Relaxed structures from a DFT study of a free-standing (-101) film of 7 cation layers cut from monoclinic (P21/c) ZrO2; bare

They can include metastable forms, forms that only their symmetry keeps from distorting, and reference structures, such as a clean host or a free molecule. Many lattices were held, and may come from another functional. Learned potentials proposed many of the starting structures, and made any amorphous part.

A film (28 O and 14 Zr atoms), relaxed in r2SCAN+rVV10:
42
Lattice="5.2336 0 0 0 6.7597 0 0 0 27.1" pbc="T T F"
O 2.67 4.579 6.982
O 1.309 0.931 7.607
O 3.8 1.237 7.892
Zr 2.412 2.819 7.932
Zr 2.614 6.258 8.051
O 0.51 3.087 8.658
Zr 0.076 1.046 9.376
O 1.16 5.833 9.475
O 3.087 3.615 9.569
O 3.909 6.159 9.714
Zr 5.002 4.295 10.094
O 1.944 1.257 10.439
O 4.682 2.208 10.944
Zr 2.371 6.085 11.378
O 1.303 4.153 11.521
Zr 2.79 2.612 11.771
O 3.844 4.605 11.87
O 0.664 6.349 12.475
O 3.26 0.617 12.621
O 1.259 2.433 13.396
Zr 0.168 4.342 13.392
Zr 5.01 0.941 13.705
O 3.92 2.85 13.701
O 1.918 4.666 14.477
O 4.515 5.694 14.622
O 1.335 0.679 15.227
Zr 2.388 2.671 15.326
O 3.876 1.13 15.576
Zr 2.808 5.958 15.719
O 0.498 3.075 16.155
O 3.237 4.026 16.657
Zr 0.177 0.99 17.004
O 1.271 5.885 17.384
O 2.093 1.667 17.531
O 4.02 6.211 17.622
Zr 5.105 4.239 17.722
O 4.672 2.197 18.441
Zr 2.567 5.787 19.046
Zr 2.771 2.465 19.167
O 1.382 4.047 19.205
O 3.872 4.354 19.489
O 2.516 0.705 20.118
